Relaxed structures: Pnma SrSnO3(010) on Pm-3m KZnF3(100)

1 cell of SrSnO3(010) on 2 of KZnF3(100), with [100] along [011]; the film is strained by −0.2% and −0.2% in the plane and +0.3% along its normal. The learned potential PET-MAD placed the film on the substrate, for up to three pairs of terminations. DFT then relaxed up to 6 Å on each side of the interface, with the rest of the substrate held and the rest of the film rigid, and the same atoms of each slab alone.

The interface (30 F, 10 K, 30 O, 10 Sn, 10 Sr and 10 Zn atoms), relaxed in r2SCAN+rVV10:
100
Lattice="4.0344 4.0344 0 -4.0344 4.0344 0 0 0 51.84" pbc="T T F"
F 2.012 2.016 6.682
F 2.012 6.05 6.682
K -0.003 4.032 6.85
K 4.032 4.032 6.85
F -0.003 2.014 8.718
Zn 2.014 2.017 8.675
F -2.021 4.034 8.718
F 2.014 4.034 8.718
F -0.003 6.049 8.718
Zn 2.014 6.051 8.675
F 2.016 2.016 10.704
K -0.002 4.03 10.74
F 2.016 6.05 10.704
K -0.002 8.065 10.74
Zn -2.017 2.017 12.72
F 0 2.017 12.72
Zn 2.017 2.017 12.72
F -2.017 4.034 12.72
F 2.017 4.034 12.72
F 0 6.052 12.72
K 0 0 14.737
F -2.017 2.017 14.737
F 2.017 2.017 14.737
K 0 4.034 14.737
Zn -2.017 2.017 16.754
F 0 2.017 16.754
Zn 2.017 2.017 16.754
F -2.017 4.034 16.754
F 2.017 4.034 16.754
F 0 6.052 16.754
K 0 0 18.772
F -2.017 2.017 18.772
F 2.017 2.017 18.772
K 0 4.034 18.772
F 0 2.03 20.736
F 2.031 4.033 20.735
Zn -2.012 2.014 20.792
Zn 2.016 2.022 20.792
F -2.015 4.034 20.8
F 0 6.053 20.8
K 0.02 0.039 22.695
K 0.04 4.05 22.696
F 1.905 2.072 22.808
F 2.073 5.937 22.808
F -1.679 3.992 24.585
F -0.042 6.391 24.587
Zn -2.031 5.973 24.848
Zn 1.94 6.035 24.848
F -0.037 1.659 24.943
F 1.659 3.994 24.943
O -2.241 2.284 26.754
Sr -0.162 3.875 26.771
O -1.75 5.823 26.754
Sr -0.154 7.906 26.772
O -0.036 1.673 28.482
O 1.676 3.996 28.478
Sn 1.977 1.977 28.756
Sn 1.979 6.009 28.756
O -1.748 3.993 29.036
O -0.039 6.319 29.034
O 1.662 2.194 30.779
Sr -3.939 4.088 30.785
Sr 0.056 4.127 30.783
O 2.192 5.688 30.779
O -1.779 3.995 32.511
O -0.037 6.287 32.52
Sn -2.053 6.013 32.796
Sn 1.982 6.013 32.796
O -0.034 1.705 33.072
O 1.711 3.998 33.083
O -2.26 2.302 34.823
Sr -0.123 3.869 34.823
Sr 3.872 3.914 34.824
O -1.744 5.79 34.823
O -0.034 1.706 36.573
O 1.713 3.998 36.563
Sn -2.053 6.013 36.849
Sn 1.982 6.014 36.849
O -1.782 3.995 37.135
O -0.036 6.287 37.125
O 1.673 2.203 38.876
Sr -3.946 4.077 38.876
Sr 0.051 4.122 38.876
O 2.189 5.692 38.876
O -1.779 3.995 40.617
O -0.037 6.287 40.626
Sn 1.979 1.981 40.893
Sn 1.984 6.011 40.892
O -0.036 1.693 41.18
O 1.698 3.996 41.191
O -2.263 2.276 42.907
O -1.764 5.794 42.907
Sr -0.109 3.872 42.98
Sr 3.876 3.924 42.977
O -0.038 1.787 44.706
O 1.793 3.993 44.705
Sn -2.035 5.961 44.907
Sn 1.931 6.029 44.908
O -1.74 3.977 45.162
O -0.049 6.327 45.152

The strained slab of Pnma SrSnO3(010) alone (30 O, 10 Sn and 10 Sr atoms), relaxed in r2SCAN+rVV10:
50
Lattice="4.0344 4.0344 0 -4.0344 4.0344 0 0 0 32" pbc="T T F"
O -2.192 2.251 6.782
O -1.782 5.87 6.781
Sr -0.232 3.925 6.952
Sr -0.104 7.834 6.953
O -0.039 1.609 8.589
O 1.614 3.991 8.585
Sn 1.967 1.977 8.795
Sn 1.981 5.997 8.795
O -1.712 3.99 9.072
O -0.04 6.353 9.07
O 1.674 2.183 10.833
O 2.182 5.699 10.833
Sr -3.94 4.093 10.855
Sr 0.063 4.124 10.854
O -1.778 3.994 12.569
O -0.035 6.287 12.578
Sn -2.052 6.013 12.855
Sn 1.983 6.013 12.855
O -0.033 1.705 13.13
O 1.712 3.997 13.141
O -2.259 2.301 14.881
Sr -0.122 3.869 14.882
Sr 3.873 3.913 14.882
O -1.743 5.79 14.881
O -0.033 1.706 16.631
O 1.714 3.998 16.621
Sn -2.051 6.013 16.908
Sn 1.983 6.014 16.907
O -1.781 3.995 17.193
O -0.035 6.287 17.183
O 1.674 2.203 18.934
Sr -3.944 4.077 18.934
Sr 0.052 4.122 18.934
O 2.19 5.692 18.934
O -1.778 3.994 20.675
O -0.035 6.287 20.684
Sn 1.98 1.981 20.951
Sn 1.986 6.01 20.95
O -0.035 1.693 21.238
O 1.699 3.996 21.25
O -2.262 2.276 22.965
Sr -0.108 3.871 23.038
Sr 3.877 3.924 23.035
O -1.763 5.794 22.966
O -0.037 1.787 24.765
O 1.794 3.993 24.764
Sn -2.034 5.961 24.966
Sn 1.932 6.029 24.967
O -1.739 3.976 25.22
O -0.048 6.327 25.21

The interface (30 F, 10 K, 30 O, 10 Sn, 10 Sr and 10 Zn atoms), relaxed in r2SCAN+rVV10:
100
Lattice="4.0344 4.0344 0 -4.0344 4.0344 0 0 0 51.84" pbc="T T F"
F -0.006 2.02 6.663
Zn 2.01 2.018 6.729
F -2.027 4.033 6.661
F 2.008 4.033 6.661
F -0.006 6.055 6.663
Zn 2.01 6.052 6.729
K -0.005 4.034 8.648
K 4.029 4.034 8.648
F 2.013 2.017 8.716
F 2.013 6.051 8.716
F -0.004 2.017 10.726
Zn 2.013 2.019 10.73
F -2.022 4.036 10.727
F 2.012 4.036 10.727
F -0.004 6.051 10.726
Zn 2.013 6.053 10.73
K 0 0 12.741
F -2.017 2.017 12.741
F 2.017 2.017 12.741
K 0 4.034 12.741
Zn -2.017 2.017 14.758
F 0 2.017 14.758
Zn 2.017 2.017 14.758
F -2.017 4.034 14.758
F 2.017 4.034 14.758
F 0 6.052 14.758
K 0 0 16.775
F -2.017 2.017 16.775
F 2.017 2.017 16.775
K 0 4.034 16.775
Zn -2.017 2.017 18.792
F 0 2.017 18.792
Zn 2.017 2.017 18.792
F -2.017 4.034 18.792
F 2.017 4.034 18.792
F 0 6.052 18.792
F -2.04 2.042 20.805
K -4.032 4.034 20.805
K 0.003 4.035 20.803
F -1.991 6.026 20.805
Zn -2.007 2.014 22.817
F 0.004 2.028 22.76
Zn 2.017 2.024 22.817
F 2.031 4.034 22.758
F -2.016 4.035 22.869
F 0.005 6.049 22.868
K -4.004 4.04 24.833
K 0.01 4.06 24.831
F 1.89 2.127 24.853
F 2.127 5.917 24.853
O -1.845 4.017 26.74
O -0.012 6.218 26.747
Sn -2.011 6.011 26.983
Sn 1.983 6.053 26.984
O -0.009 1.852 27.154
O 1.857 4.02 27.158
Sr -0.066 3.928 28.929
Sr 3.933 3.964 28.93
O -2.22 2.301 28.987
O -1.736 5.836 28.987
O 0.005 1.726 30.718
O 1.733 4.035 30.709
Sn -2.009 2.014 31.005
Sn 2.019 2.021 31.005
O -1.73 4.032 31.275
O 0.003 6.335 31.267
O 1.713 2.241 33.019
Sr -3.906 4.115 33.019
Sr 0.091 4.16 33.019
O 2.229 5.73 33.019
O -1.739 4.032 34.76
O 0.003 6.325 34.769
Sn -2.013 2.017 35.046
Sn -2.013 6.051 35.046
O 0.006 1.743 35.321
O 1.751 4.035 35.332
O -2.22 2.339 37.072
Sr -0.083 3.907 37.073
Sr 3.912 3.951 37.073
O -1.704 5.828 37.072
O 0.006 1.744 38.822
O 1.753 4.036 38.812
Sn -2.013 2.017 39.099
Sn -2.013 6.051 39.099
O -1.742 4.033 39.384
O 0.004 6.325 39.374
O 1.71 2.224 41.123
Sr -3.901 4.133 41.096
Sr 0.103 4.163 41.097
O 2.22 5.732 41.123
O -1.667 4.028 42.88
O -0.001 6.398 42.884
Sn 2.007 2.014 43.157
Sn 2.02 6.036 43.156
O 0 1.648 43.364
O 1.654 4.029 43.374
Sr -0.192 3.957 45.004
Sr -0.066 7.873 45.001
O -2.156 2.284 45.172
O -1.752 5.905 45.173

The strained slab of Pnma SrSnO3(010) alone (30 O, 10 Sn and 10 Sr atoms), relaxed in r2SCAN+rVV10:
50
Lattice="4.0344 4.0344 0 -4.0344 4.0344 0 0 0 32" pbc="T T F"
O -1.709 4.022 6.783
O -0.006 6.352 6.792
Sn -1.989 6.004 7.041
Sn 1.978 6.073 7.041
O 0.007 1.84 7.233
O 1.847 4.034 7.235
O -2.217 2.311 9.033
Sr -0.058 3.917 8.965
Sr 3.923 3.97 8.968
O -1.724 5.837 9.034
O 0.011 1.74 10.763
O 1.748 4.039 10.754
Sn -2.004 2.019 11.052
Sn 2.025 2.024 11.052
O -1.731 4.037 11.325
O 0.009 6.333 11.317
O 1.718 2.245 13.066
Sr -3.901 4.12 13.066
Sr 0.096 4.165 13.067
O 2.234 5.734 13.066
O -1.734 4.037 14.808
O 0.009 6.33 14.816
Sn -2.008 2.021 15.093
Sn -2.008 6.056 15.093
O 0.011 1.747 15.369
O 1.756 4.04 15.38
O -2.215 2.344 17.119
Sr -0.078 3.911 17.12
Sr 3.917 3.956 17.121
O -1.699 5.833 17.119
O 0.011 1.749 18.87
O 1.758 4.04 18.86
Sn -2.008 2.022 19.146
Sn -2.007 6.056 19.146
O -1.737 4.037 19.431
O 0.009 6.329 19.422
Sr -3.896 4.138 21.143
Sr 0.108 4.167 21.145
O 1.715 2.228 21.171
O 2.225 5.737 21.17
O -1.662 4.032 22.928
O 0.004 6.403 22.931
Sn 2.012 2.019 23.204
Sn 2.025 6.04 23.203
O 0.005 1.653 23.412
O 1.659 4.033 23.421
Sr -0.062 7.878 25.049
Sr -0.187 3.962 25.052
O -2.151 2.288 25.219
O -1.747 5.909 25.22

The interface (30 F, 10 K, 30 O, 10 Sn, 10 Sr and 10 Zn atoms), relaxed in r2SCAN+rVV10:
100
Lattice="4.0344 4.0344 0 -4.0344 4.0344 0 0 0 51.84" pbc="T T F"
F 2.012 2.016 6.574
F 2.012 6.05 6.574
K -0.003 4.032 6.743
K 4.032 4.032 6.743
F -0.003 2.014 8.611
Zn 2.014 2.017 8.567
F -2.021 4.034 8.611
F 2.014 4.034 8.611
F -0.003 6.049 8.611
Zn 2.014 6.051 8.567
F 2.016 2.016 10.597
K -0.002 4.03 10.633
F 2.016 6.05 10.597
K -0.002 8.065 10.633
Zn -2.017 2.017 12.613
F 0 2.017 12.613
Zn 2.017 2.017 12.613
F -2.017 4.034 12.613
F 2.017 4.034 12.613
F 0 6.052 12.613
K 0 0 14.63
F -2.017 2.017 14.63
F 2.017 2.017 14.63
K 0 4.034 14.63
Zn -2.017 2.017 16.647
F 0 2.017 16.647
Zn 2.017 2.017 16.647
F -2.017 4.034 16.647
F 2.017 4.034 16.647
F 0 6.052 16.647
K 0 0 18.664
F -2.017 2.017 18.664
F 2.017 2.017 18.664
K 0 4.034 18.664
Zn -2.016 2.018 20.681
F 0.003 2.02 20.686
Zn 2.019 2.018 20.673
F -2.017 4.037 20.667
F 2.02 4.034 20.667
F 0 6.051 20.686
F -2.014 2.018 22.693
K -4.03 4.036 22.666
K 0.004 4.036 22.679
F -2.014 6.053 22.695
F -2.043 4.022 24.471
F 2.05 4.05 24.473
Zn -2.011 2.022 24.729
Zn -2.012 6.056 24.686
F -0.014 2.078 24.907
F 0.025 5.979 24.906
O -2.012 6.037 26.686
O -2.014 2.017 26.866
Sn 0.026 1.992 27.064
Sn -0.018 6.037 27.062
O 4.014 4.021 27.174
O -0.003 4.018 27.365
Sr -2.047 3.978 29.001
Sr 2.01 3.965 28.988
O 0.333 1.888 29.071
O -0.192 6.205 29.071
O 2.058 5.739 30.781
O -0.311 4.033 30.871
Sn 0.038 2.035 31.087
Sn 0.046 6.037 31.088
O 2.056 2.328 31.342
O -3.697 4.032 31.311
O -0.267 2.24 33.104
Sr 2.183 4.114 33.104
Sr -1.889 4.159 33.104
O 0.249 5.729 33.104
O -3.719 4.031 34.845
O 2.058 2.289 34.854
Sn 0.042 2.015 35.131
Sn 0.042 6.05 35.131
O -0.229 4.034 35.417
O 2.06 5.776 35.406
O 0.351 1.792 37.157
Sr -2.063 3.905 37.158
Sr 1.932 3.95 37.158
O -0.165 6.373 37.157
O -0.227 4.034 38.897
O 2.06 5.777 38.907
Sn 0.042 2.016 39.184
Sn 0.042 6.05 39.184
O 2.058 2.289 39.459
O -3.722 4.032 39.469
O -0.27 2.223 41.208
Sr 2.188 4.132 41.181
Sr -1.877 4.162 41.182
O 0.24 5.731 41.208
O 2.053 2.363 42.969
O -3.647 4.026 42.965
Sn 0.027 2.013 43.242
Sn 0.04 6.034 43.241
O 2.055 5.681 43.45
O -0.326 4.028 43.459
Sr 1.988 3.837 45.086
Sr -2.171 3.956 45.089
O 0.302 1.869 45.258
O -0.101 6.317 45.257
